Relaxed structures: P6/mmm YSi2(10-10) on Pnnm Bi2O2S(110)

3 cells of YSi2(10-10) on 1 of Bi2O2S(110), with [0001] along [001]; the film is strained by +2.7% and −3.5% in the plane and −0.4% along its normal. The learned potential PET-MAD placed the film on the substrate, for up to three pairs of terminations. DFT then relaxed up to 6 Å on each side of the interface, with the rest of the substrate held and the rest of the film rigid, and the same atoms of each slab alone.

The interface (24 Bi, 24 O, 12 S, 24 Si and 12 Y atoms), relaxed in r2SCAN+rVV10:
96
Lattice="3.8356 0 0 0 12.5341 0 0 0 50.4" pbc="T T F"
Bi 3.686 1.405 7.225
O 1.915 2.753 7.303
Bi 1.888 7.724 7.514
O 3.83 8.953 7.706
S 1.978 12.228 8.442
S 0.011 5.869 8.564
O 3.829 2.366 9.15
Bi 1.893 3.642 9.263
O 1.914 8.573 9.498
Bi 3.821 9.74 9.776
Bi 3.814 0.638 10.712
O 1.919 1.939 11.041
Bi 1.913 6.81 11.166
O 3.833 8.129 11.384
S 0 4.781 12.138
S 1.918 11.048 12.138
O 0 1.408 12.843
Bi 1.918 2.656 13.152
O 1.918 7.537 13.268
Bi 0 8.729 13.75
Bi 0 12.172 14.207
O 1.918 0.83 14.69
Bi 1.918 5.71 14.805
O 0 6.959 15.115
S 0 3.586 15.819
S 1.918 9.853 15.819
O 0 0.213 16.524
Bi 1.918 1.461 16.834
O 1.918 6.342 16.949
Bi 0 7.534 17.432
Bi 0 10.976 17.888
O 1.918 12.168 18.371
Bi 1.918 4.515 18.486
O 0 5.763 18.796
S 0 2.39 19.501
S 1.918 8.658 19.501
O 0 11.552 20.205
Bi 1.918 0.266 20.515
O 1.918 5.146 20.63
Bi 0 6.338 21.113
Bi 0 9.781 21.57
O 1.918 10.973 22.052
Bi 1.918 3.32 22.168
O 0 4.568 22.477
S 0 1.196 23.069
S 1.918 7.318 23.215
O 3.833 10.429 23.907
Bi 1.916 11.727 24.125
O 1.918 3.995 24.311
Bi 3.835 5.258 24.605
Bi 3.835 8.803 25.471
O 1.917 9.909 25.689
Bi 1.918 2.371 26.286
O 0.003 3.702 26.4
S 0.004 0.28 26.851
S 1.919 6.362 26.968
O 0.001 9.577 27.55
Bi 1.916 10.787 27.774
Bi 0.001 4.985 28.244
O 1.921 3.166 28.397
Si 1.922 2.669 30.042
Si 1.924 6.802 30.508
Si 1.926 11.003 30.625
Y 0.007 0.626 31.445
Y 0.007 4.719 31.649
Y 0.007 8.891 31.598
Si 1.925 2.638 32.535
Si 1.925 6.738 32.798
Si 1.925 11.048 32.867
Si 1.925 0.652 33.864
Si 1.925 4.614 33.889
Si 1.925 8.875 33.876
Y 0.007 2.599 35.064
Y 0.007 6.759 35.094
Y 0.007 10.975 35.118
Si 1.925 0.494 36.218
Si 1.925 4.672 36.218
Si 1.925 8.851 36.218
Si 1.925 2.583 37.367
Si 1.925 6.761 37.367
Si 1.925 10.939 37.367
Y 0.007 0.493 38.494
Y 0.007 4.672 38.494
Y 0.007 8.85 38.494
Si 1.927 2.58 39.696
Si 1.927 6.758 39.696
Si 1.927 10.936 39.696
Si 1.925 0.492 40.868
Si 1.925 4.67 40.868
Si 1.925 8.848 40.868
Y 0.007 2.583 42.081
Y 0.007 6.761 42.081
Y 0.007 10.939 42.081
Si 1.924 0.492 43.154
Si 1.924 4.67 43.154
Si 1.924 8.848 43.154

The strained slab of P6/mmm YSi2(10-10) alone (24 Si and 12 Y atoms), relaxed in r2SCAN+rVV10:
36
Lattice="3.8356 0 0 0 12.5341 0 0 0 25.92" pbc="T T F"
Si 1.929 2.599 6.661
Si 1.929 6.777 6.661
Si 1.929 10.955 6.661
Y 0.011 0.51 7.741
Y 0.011 4.688 7.741
Y 0.011 8.866 7.741
Si 1.929 2.598 8.929
Si 1.929 6.776 8.929
Si 1.929 10.954 8.929
Si 1.929 0.509 10.062
Si 1.929 4.687 10.062
Si 1.929 8.865 10.062
Y 0.011 2.599 11.265
Y 0.011 6.777 11.265
Y 0.011 10.954 11.264
Si 1.929 0.51 12.386
Si 1.929 4.688 12.386
Si 1.929 8.866 12.386
Si 1.929 2.598 13.536
Si 1.929 6.777 13.536
Si 1.929 10.954 13.536
Y 0.011 0.509 14.663
Y 0.011 4.687 14.663
Y 0.011 8.865 14.663
Si 1.931 2.595 15.864
Si 1.931 6.773 15.864
Si 1.931 10.951 15.864
Si 1.929 0.507 17.037
Si 1.929 4.685 17.037
Si 1.929 8.863 17.037
Y 0.011 2.598 18.25
Y 0.011 6.776 18.25
Y 0.011 10.954 18.25
Si 1.928 0.507 19.323
Si 1.928 4.685 19.323
Si 1.928 8.863 19.323
